Relaxed structures from a DFT study of one Au atom on free-standing monolayer 1H-MoS2 with one Mo vacancy

They can include metastable forms and reference structures, such as a clean host or a free molecule. Learned potentials proposed many of the starting structures, and made any amorphous part.

A slab (AuMo26S54, net moment 1 μB), relaxed in r2SCAN+rVV10:
81
Lattice="14.2758 8.2421 0 -14.2758 8.2421 0 0 0 17" pbc="T T F"
S -0.013 1.985 6.785
S -4.762 4.595 6.774
S 1.586 4.615 6.816
S 4.729 4.55 6.819
S 7.897 4.563 6.801
S -1.602 4.651 6.775
S -6.338 7.334 6.8
S 3.152 7.333 6.807
S 6.31 7.303 6.79
S 9.446 7.301 6.776
S 12.55 7.26 6.789
S -3.171 7.366 6.79
S -0.005 7.362 6.801
S -7.962 10.073 6.821
S -4.775 10.086 6.808
S -1.577 10.112 6.82
S 1.569 10.099 6.822
S 4.754 10.062 6.8
S 7.914 10.066 6.774
S 11.096 10.076 6.76
S -3.204 12.801 6.818
S 6.351 12.816 6.8
S -9.493 7.318 6.867
S -11.156 10.02 6.882
S 3.19 12.802 6.868
S 0.018 12.892 6.885
S 1.731 15.483 6.897
Mo -1.623 2.823 8.309
Mo -6.333 5.492 8.349
Mo -3.186 5.533 8.34
Mo 7.89 8.233 8.34
Mo 11.018 8.234 8.312
Mo 6.352 10.979 8.349
Mo 9.505 10.995 8.319
Mo 4.734 2.734 8.395
Mo 1.531 2.799 8.369
Mo -9.466 5.464 8.398
Mo -0.012 5.535 8.355
Mo 3.164 5.511 8.374
Mo 6.319 5.482 8.362
Mo 9.475 5.483 8.356
Mo -7.893 8.244 8.381
Mo 4.749 8.232 8.356
Mo -4.756 8.254 8.356
Mo -1.589 8.268 8.362
Mo 1.574 8.26 8.369
Mo -6.367 10.989 8.369
Mo -3.192 10.986 8.375
Mo -0.003 11.015 8.397
Mo 3.189 10.953 8.382
Mo -1.66 13.757 8.373
Mo -11.054 8.173 8.48
Mo 1.67 13.726 8.482
Au 0.247 16.334 9.018
S -3.187 1.839 9.859
S -7.879 4.547 9.928
S -4.752 4.574 9.892
S -1.616 4.626 9.898
S 1.571 4.629 9.925
S 4.741 4.58 9.934
S 7.902 4.575 9.923
S -6.308 7.315 9.921
S -3.174 7.345 9.913
S 3.162 7.34 9.925
S 6.326 7.316 9.913
S 9.459 7.327 9.899
S -0.013 7.35 9.922
S 4.785 10.045 9.921
S -7.936 10.076 9.941
S -4.777 10.073 9.925
S -1.597 10.085 9.935
S 1.58 10.074 9.942
S 7.937 10.068 9.892
S -3.226 12.806 9.927
S 3.135 1.845 9.958
S -0.06 2.013 9.976
S -9.386 7.295 9.967
S 12.495 7.283 9.984
S 3.264 12.721 9.968
S -0.031 12.844 9.961
S -12.274 7.086 10.24

A slab (AuMo26S54, net moment 1 μB), relaxed in r2SCAN+rVV10:
81
Lattice="14.2758 8.2421 0 -14.2758 8.2421 0 0 0 17" pbc="T T F"
S -0.017 1.967 6.917
S -7.906 4.565 6.942
S -4.751 4.573 6.945
S -1.591 4.631 6.927
S 4.758 4.588 6.941
S 7.907 4.566 6.941
S 1.598 4.653 6.922
S -9.448 7.301 6.923
S -6.326 7.316 6.94
S -3.173 7.339 6.943
S 3.174 7.349 6.94
S 6.331 7.321 6.94
S 9.465 7.303 6.947
S -0.001 7.356 6.943
S -7.925 10.07 6.941
S -4.773 10.062 6.94
S -1.594 10.079 6.942
S 1.584 10.085 6.945
S 4.769 10.068 6.943
S 7.932 10.066 6.942
S -3.225 12.782 6.944
S 3.216 12.791 6.926
S -1.711 15.49 6.942
S 1.696 15.486 6.915
S 3.194 1.845 6.954
S 11.101 10.052 6.962
S -0.019 12.833 6.963
Au 0.484 0.279 8.483
Mo -1.635 2.838 8.499
Mo 4.774 2.758 8.498
Mo 1.621 2.876 8.495
Mo -9.485 5.48 8.499
Mo -6.33 5.489 8.501
Mo -3.173 5.513 8.502
Mo 0.003 5.531 8.5
Mo 3.177 5.526 8.5
Mo 6.332 5.493 8.502
Mo 9.475 5.47 8.505
Mo -10.977 8.21 8.494
Mo -7.903 8.231 8.5
Mo -4.759 8.24 8.502
Mo 4.758 8.244 8.501
Mo 7.9 8.234 8.503
Mo 11.042 8.194 8.511
Mo -1.589 8.256 8.502
Mo 1.589 8.259 8.501
Mo -6.353 10.98 8.502
Mo -3.197 10.965 8.504
Mo -0.011 10.989 8.503
Mo 3.188 10.981 8.501
Mo 6.355 10.981 8.502
Mo 9.512 10.983 8.504
Mo -1.67 13.705 8.508
Mo 1.645 13.651 8.498
S 3.191 1.843 10.036
S 11.103 10.058 10.048
S -0.014 12.833 10.044
S -0.017 1.952 10.064
S -7.908 4.566 10.059
S -4.751 4.575 10.059
S -1.589 4.629 10.073
S 1.597 4.648 10.073
S 4.756 4.585 10.059
S 7.903 4.564 10.065
S -9.454 7.303 10.073
S -6.328 7.317 10.062
S -3.173 7.338 10.061
S 3.173 7.348 10.062
S 6.328 7.32 10.064
S 9.458 7.302 10.065
S 0 7.353 10.059
S -7.928 10.069 10.059
S -4.774 10.061 10.065
S -1.593 10.077 10.064
S 1.585 10.084 10.058
S 4.768 10.068 10.06
S 7.93 10.067 10.064
S -3.227 12.778 10.068
S 3.215 12.794 10.073
S -1.724 15.484 10.085
S 1.684 15.493 10.065

A slab (AuMo26S54, net moment 1 μB), relaxed in r2SCAN+rVV10:
81
Lattice="14.2758 8.2421 0 -14.2758 8.2421 0 0 0 17" pbc="T T F"
S 3.183 1.838 6.757
S 0.017 1.99 6.783
S -7.893 4.566 6.799
S -4.725 4.553 6.818
S -1.583 4.619 6.815
S 4.766 4.599 6.772
S 7.928 4.578 6.799
S 1.605 4.656 6.773
S -12.545 7.262 6.784
S -9.441 7.304 6.773
S -6.306 7.306 6.788
S -3.149 7.337 6.806
S 6.341 7.338 6.799
S 0.008 7.366 6.799
S 3.175 7.37 6.789
S -7.91 10.07 6.772
S -4.751 10.066 6.798
S -1.566 10.103 6.82
S 1.581 10.116 6.818
S 4.779 10.089 6.806
S 7.965 10.077 6.821
S 3.208 12.804 6.816
S 12.55 7.247 6.902
S 9.496 7.322 6.867
S 11.159 10.023 6.883
S -3.188 12.806 6.867
S -0.017 12.896 6.883
Mo 1.626 2.827 8.307
Mo 4.774 2.756 8.316
Mo 3.189 5.537 8.338
Mo 6.336 5.495 8.348
Mo -11.015 8.237 8.307
Mo -7.886 8.236 8.338
Mo -6.349 10.983 8.347
Mo -4.73 2.738 8.395
Mo -1.527 2.803 8.369
Mo -9.471 5.487 8.354
Mo -6.316 5.485 8.36
Mo -3.161 5.515 8.373
Mo 0.016 5.539 8.353
Mo 9.469 5.467 8.397
Mo -4.745 8.235 8.354
Mo 7.896 8.248 8.381
Mo -1.571 8.263 8.368
Mo 1.592 8.273 8.36
Mo 4.759 8.257 8.355
Mo -3.186 10.957 8.38
Mo 0.006 11.019 8.395
Mo 3.195 10.989 8.373
Mo 6.37 10.993 8.368
Mo 1.664 13.761 8.369
Mo 11.056 8.176 8.482
Mo -1.668 13.729 8.482
Au 14.028 8.099 9.02
S 3.19 1.842 9.856
S -7.899 4.58 9.921
S -4.738 4.584 9.933
S -1.568 4.634 9.924
S 1.62 4.629 9.896
S 4.754 4.577 9.89
S 7.881 4.55 9.927
S -9.456 7.331 9.896
S -6.323 7.32 9.911
S -3.159 7.344 9.923
S 3.177 7.349 9.911
S 6.311 7.319 9.92
S 0.016 7.354 9.921
S -4.782 10.049 9.919
S -7.935 10.071 9.89
S -1.577 10.078 9.94
S 1.6 10.089 9.933
S 4.78 10.077 9.924
S 7.939 10.08 9.94
S 3.229 12.81 9.925
S -3.132 1.849 9.959
S 0.065 2.02 9.976
S -12.494 7.288 9.978
S 9.388 7.298 9.967
S -3.262 12.724 9.967
S 0.035 12.848 9.959
S 12.274 7.087 10.243

A slab (AuMo26S54, net moment 1 μB), relaxed in r2SCAN+rVV10:
81
Lattice="14.2758 8.2421 0 -14.2758 8.2421 0 0 0 17" pbc="T T F"
S -4.754 4.571 6.939
S -1.591 4.622 6.929
S 1.593 4.636 6.931
S 4.751 4.578 6.943
S -9.462 7.299 6.931
S -6.333 7.312 6.937
S -3.176 7.332 6.937
S -0.002 7.346 6.94
S 3.17 7.34 6.937
S 6.324 7.314 6.934
S 9.451 7.296 6.928
S -7.934 10.064 6.943
S -4.779 10.055 6.933
S -1.596 10.071 6.932
S 1.584 10.077 6.938
S 4.765 10.063 6.938
S 7.927 10.062 6.934
S 11.101 10.056 6.948
S -6.378 12.799 6.933
S -3.234 12.77 6.924
S -0.013 12.827 6.95
S 3.212 12.79 6.927
S 6.364 12.804 6.94
S -1.737 15.475 6.898
S -0.02 1.932 6.955
S -11.092 10.078 6.972
S 1.668 15.496 6.953
Mo -1.639 2.833 8.505
Mo 1.617 2.87 8.516
Mo -6.333 5.484 8.498
Mo -3.176 5.508 8.498
Mo 0 5.526 8.502
Mo 3.174 5.52 8.502
Mo 6.329 5.487 8.498
Mo -10.981 8.204 8.515
Mo -7.907 8.226 8.501
Mo -4.762 8.234 8.496
Mo 4.755 8.238 8.497
Mo 7.897 8.229 8.494
Mo 11.038 8.189 8.476
Mo -1.592 8.25 8.495
Mo 1.586 8.254 8.497
Au -13.795 8.516 8.55
Mo -9.505 10.994 8.506
Mo -6.357 10.975 8.497
Mo -3.2 10.959 8.492
Mo -0.014 10.984 8.492
Mo 3.185 10.975 8.497
Mo 6.352 10.976 8.496
Mo 9.508 10.977 8.493
Mo 1.642 13.645 8.504
Mo -4.803 13.706 8.489
Mo -1.673 13.699 8.477
Mo 4.788 13.717 8.502
S 9.466 7.298 10.047
S 11.095 10.043 10.034
S -3.225 12.78 10.049
S -0.026 12.827 10.031
S -1.702 15.49 10.038
S -0.021 1.975 10.101
S -4.755 4.567 10.054
S -1.596 4.628 10.075
S 4.756 4.584 10.06
S 1.596 4.653 10.082
S -9.447 7.293 10.081
S -6.328 7.311 10.06
S -3.176 7.335 10.055
S 3.171 7.346 10.059
S 6.329 7.316 10.058
S -0.004 7.352 10.056
S -11.082 10.082 10.054
S -7.926 10.064 10.06
S -4.774 10.058 10.057
S -1.597 10.074 10.054
S 1.58 10.08 10.052
S 4.766 10.062 10.055
S 7.929 10.06 10.055
S -6.37 12.803 10.056
S 3.213 12.783 10.074
S 6.367 12.8 10.057
S 1.706 15.472 10.103
